Relaxed structures: P-3m1 SrZn2As2(0001) on F-43m ZnS(110)

5 cells of SrZn2As2(0001) on 4 of ZnS(110), with [1-100] along [1-10]; the film is strained by +4.3% and +2.2% in the plane and −1.9% along its normal. The learned potential PET-MAD placed the film on the substrate, for up to three pairs of terminations. DFT then relaxed up to 6 Å on each side of the interface, with the rest of the substrate held and the rest of the film rigid, and the same atoms of each slab alone.

The interface (40 As, 40 S, 20 Sr and 80 Zn atoms), relaxed in r2SCAN+rVV10:
180
Lattice="-7.595 0 0 -3.7975 -10.7409 0 0 0 60.48" pbc="T T F"
S -7.597 -6.62 7.442
S -3.799 -6.62 7.442
S -7.597 -1.25 7.442
S -3.799 -1.25 7.442
Zn -9.497 -7.673 8.008
Zn -5.699 -7.673 8.008
Zn -5.699 -2.303 8.008
Zn -1.902 -2.303 8.008
Zn -7.593 -5.375 9.383
Zn -3.796 -5.375 9.383
Zn -7.593 -0.004 9.383
Zn -3.796 -0.004 9.383
S -9.493 -9.398 9.484
S -5.695 -9.398 9.484
S -5.695 -4.027 9.484
S -1.898 -4.027 9.484
S -7.594 -6.694 11.341
S -3.796 -6.694 11.341
S -7.594 -1.323 11.341
S -3.796 -1.323 11.341
Zn -9.493 -8.045 11.39
Zn -5.695 -8.045 11.39
Zn -5.695 -2.675 11.39
Zn -1.898 -2.675 11.39
S -9.494 -9.398 13.261
S -5.696 -9.398 13.261
Zn -7.595 -5.37 13.261
Zn -3.798 -5.37 13.261
S -5.696 -4.028 13.261
S -1.899 -4.028 13.261
Zn -3.798 0 13.261
Zn 0 0 13.261
Zn -9.494 -8.056 15.16
Zn -5.696 -8.056 15.16
S -7.595 -6.713 15.16
S -3.798 -6.713 15.16
Zn -5.696 -2.685 15.16
Zn -1.899 -2.685 15.16
S -7.595 -1.343 15.16
S -3.798 -1.343 15.16
S -9.494 -9.398 17.059
S -5.696 -9.398 17.059
Zn -7.595 -5.37 17.059
Zn -3.798 -5.37 17.059
S -5.696 -4.028 17.059
S -1.899 -4.028 17.059
Zn -3.798 0 17.059
Zn 0 0 17.059
Zn -9.494 -8.056 18.957
Zn -5.696 -8.056 18.957
S -7.595 -6.713 18.957
S -3.798 -6.713 18.957
Zn -5.696 -2.685 18.957
Zn -1.899 -2.685 18.957
S -7.595 -1.343 18.957
S -3.798 -1.343 18.957
Zn -3.79 -10.702 20.799
S -5.7 -9.402 20.838
S -5.687 -4.056 20.82
S -1.901 -4.058 20.835
S -9.488 -9.371 20.863
Zn -7.588 -5.382 20.876
Zn -3.798 -5.411 20.906
Zn -3.803 -0.008 20.885
Zn -9.495 -7.948 22.731
Zn -5.695 -2.698 22.679
Zn -1.889 -2.691 22.714
S -7.591 -1.365 22.655
Zn -5.679 -8.098 22.756
S -7.54 -6.727 22.781
S -3.793 -1.378 22.782
S -3.838 -6.676 22.883
Zn -3.817 -10.476 24.208
S -9.465 -9.402 24.522
S -1.825 -4.13 24.509
S -5.801 -3.883 24.624
S -5.725 -9.421 24.666
Zn -3.87 -5.105 24.71
Zn -3.797 -0.05 24.701
Zn -7.531 -5.514 24.77
Zn -5.387 -2.618 26.684
Zn -9.142 -8.788 26.763
Zn -1.507 -4.246 26.84
Zn -1.435 -0.128 26.961
Zn -5.206 -6.822 27.052
As -7.734 -6.616 27.078
As -4.008 -0.377 27.214
As -3.982 -4.669 27.418
As -7.79 -2.252 27.457
As -3.952 -8.82 27.67
Sr -6.541 -4.508 29.346
Sr -6.536 -8.853 29.357
Sr -2.656 -6.679 29.399
Sr -2.726 -2.393 29.351
Sr -6.475 -0.248 29.384
As -9.018 -8.833 31.29
As -5.24 -6.681 31.279
As -9.027 -4.529 31.286
As -5.229 -2.395 31.285
As -1.442 -0.241 31.287
Zn -3.966 -8.831 31.975
Zn -7.763 -6.683 31.975
Zn -3.966 -4.535 31.975
Zn -7.763 -2.387 31.975
Zn -3.966 -0.238 31.975
Zn -9.031 -8.83 33.851
Zn -5.233 -6.682 33.851
Zn -9.031 -4.534 33.851
Zn -5.233 -2.386 33.851
Zn -1.436 -0.238 33.851
As -3.966 -8.829 34.536
As -7.764 -6.681 34.536
As -3.966 -4.533 34.536
As -7.764 -2.385 34.536
As -3.966 -0.237 34.536
Sr -6.496 -8.83 36.466
Sr -2.699 -6.682 36.466
Sr -6.496 -4.533 36.466
Sr -2.699 -2.385 36.466
Sr -6.496 -0.237 36.466
As -9.028 -8.828 38.401
As -5.23 -6.68 38.401
As -9.028 -4.532 38.401
As -5.23 -2.384 38.401
As -1.433 -0.235 38.401
Zn -3.966 -8.831 39.083
Zn -7.763 -6.683 39.083
Zn -3.966 -4.535 39.083
Zn -7.763 -2.387 39.083
Zn -3.966 -0.238 39.083
Zn -9.031 -8.83 40.958
Zn -5.233 -6.682 40.958
Zn -9.031 -4.534 40.958
Zn -5.233 -2.386 40.958
Zn -1.436 -0.238 40.958
As -3.966 -8.829 41.643
As -7.764 -6.681 41.643
As -3.966 -4.533 41.643
As -7.764 -2.385 41.643
As -3.966 -0.237 41.643
Sr -6.496 -8.83 43.574
Sr -2.699 -6.682 43.574
Sr -6.496 -4.533 43.574
Sr -2.699 -2.385 43.574
Sr -6.496 -0.237 43.574
As -9.028 -8.828 45.508
As -5.23 -6.68 45.508
As -9.028 -4.532 45.508
As -5.23 -2.384 45.508
As -1.433 -0.235 45.508
Zn -3.966 -8.831 46.19
Zn -7.763 -6.683 46.19
Zn -3.966 -4.535 46.19
Zn -7.763 -2.387 46.19
Zn -3.966 -0.238 46.19
Zn -9.031 -8.83 48.065
Zn -5.233 -6.682 48.065
Zn -9.031 -4.534 48.065
Zn -5.233 -2.386 48.065
Zn -1.436 -0.238 48.065
As -3.966 -8.829 48.751
As -7.764 -6.681 48.751
As -3.966 -4.533 48.751
As -7.764 -2.385 48.751
As -3.966 -0.237 48.751
Sr -6.489 -8.827 50.683
Sr -2.691 -6.679 50.683
Sr -6.489 -4.531 50.683
Sr -2.691 -2.382 50.683
Sr -6.489 -0.234 50.683
As -9.027 -8.831 52.74
As -5.229 -6.682 52.74
As -9.027 -4.534 52.74
As -5.229 -2.386 52.74
As -1.432 -0.238 52.74
Zn -3.959 -8.83 53.059
Zn -7.757 -6.682 53.059
Zn -3.959 -4.534 53.059
Zn -7.757 -2.385 53.059
Zn -3.959 -0.237 53.059

The strained slab of P-3m1 SrZn2As2(0001) alone (40 As, 20 Sr and 40 Zn atoms), relaxed in r2SCAN+rVV10:
100
Lattice="-7.595 0 0 -3.7975 -10.7409 0 0 0 40.32" pbc="T T F"
Zn -9.038 -8.828 7.122
Zn -5.241 -6.679 7.123
Zn -9.038 -4.531 7.122
Zn -5.241 -2.383 7.122
Zn -1.444 -0.235 7.121
As -3.974 -8.829 7.444
As -7.772 -6.68 7.443
As -3.974 -4.532 7.446
As -7.771 -2.384 7.444
As -3.974 -0.236 7.445
Sr -6.508 -8.826 9.505
Sr -2.712 -6.676 9.502
Sr -6.509 -4.53 9.504
Sr -2.71 -2.381 9.504
Sr -6.508 -0.233 9.504
As -9.028 -8.827 11.436
As -5.23 -6.679 11.437
As -9.028 -4.531 11.437
As -5.23 -2.383 11.437
As -1.433 -0.235 11.437
Zn -3.956 -8.829 12.116
Zn -7.754 -6.68 12.116
Zn -3.956 -4.532 12.116
Zn -7.754 -2.384 12.116
Zn -3.956 -0.236 12.116
Zn -9.021 -8.828 13.991
Zn -5.223 -6.679 13.991
Zn -9.021 -4.531 13.991
Zn -5.223 -2.383 13.991
Zn -1.426 -0.235 13.991
As -3.957 -8.827 14.676
As -7.754 -6.679 14.676
As -3.957 -4.53 14.676
As -7.754 -2.382 14.676
As -3.957 -0.234 14.676
Sr -6.487 -8.827 16.607
Sr -2.689 -6.679 16.607
Sr -6.487 -4.531 16.607
Sr -2.689 -2.383 16.607
Sr -6.487 -0.235 16.607
As -9.018 -8.825 18.541
As -5.221 -6.677 18.541
As -9.018 -4.529 18.541
As -5.221 -2.381 18.541
As -1.423 -0.233 18.541
Zn -3.956 -8.829 19.223
Zn -7.754 -6.68 19.223
Zn -3.956 -4.532 19.223
Zn -7.754 -2.384 19.223
Zn -3.956 -0.236 19.223
Zn -9.021 -8.828 21.098
Zn -5.223 -6.679 21.098
Zn -9.021 -4.531 21.098
Zn -5.223 -2.383 21.098
Zn -1.426 -0.235 21.098
As -3.957 -8.827 21.783
As -7.754 -6.679 21.783
As -3.957 -4.53 21.783
As -7.754 -2.382 21.783
As -3.957 -0.234 21.783
Sr -6.487 -8.827 23.714
Sr -2.689 -6.679 23.714
Sr -6.487 -4.531 23.714
Sr -2.689 -2.383 23.714
Sr -6.487 -0.235 23.714
As -9.018 -8.825 25.648
As -5.221 -6.677 25.648
As -9.018 -4.529 25.648
As -5.221 -2.381 25.648
As -1.423 -0.233 25.648
Zn -3.956 -8.829 26.33
Zn -7.754 -6.68 26.33
Zn -3.956 -4.532 26.33
Zn -7.754 -2.384 26.33
Zn -3.956 -0.236 26.33
Zn -9.021 -8.828 28.206
Zn -5.223 -6.679 28.206
Zn -9.021 -4.531 28.206
Zn -5.223 -2.383 28.206
Zn -1.426 -0.235 28.206
As -3.957 -8.827 28.891
As -7.754 -6.679 28.891
As -3.957 -4.53 28.891
As -7.754 -2.382 28.891
As -3.957 -0.234 28.891
Sr -6.479 -8.824 30.823
Sr -2.682 -6.676 30.823
Sr -6.479 -4.528 30.823
Sr -2.682 -2.38 30.823
Sr -6.479 -0.232 30.823
As -9.017 -8.828 32.881
As -5.22 -6.68 32.881
As -9.017 -4.532 32.881
As -5.22 -2.383 32.881
As -1.422 -0.235 32.881
Zn -3.95 -8.828 33.199
Zn -7.747 -6.679 33.199
Zn -3.95 -4.531 33.199
Zn -7.747 -2.383 33.199
Zn -3.95 -0.235 33.199
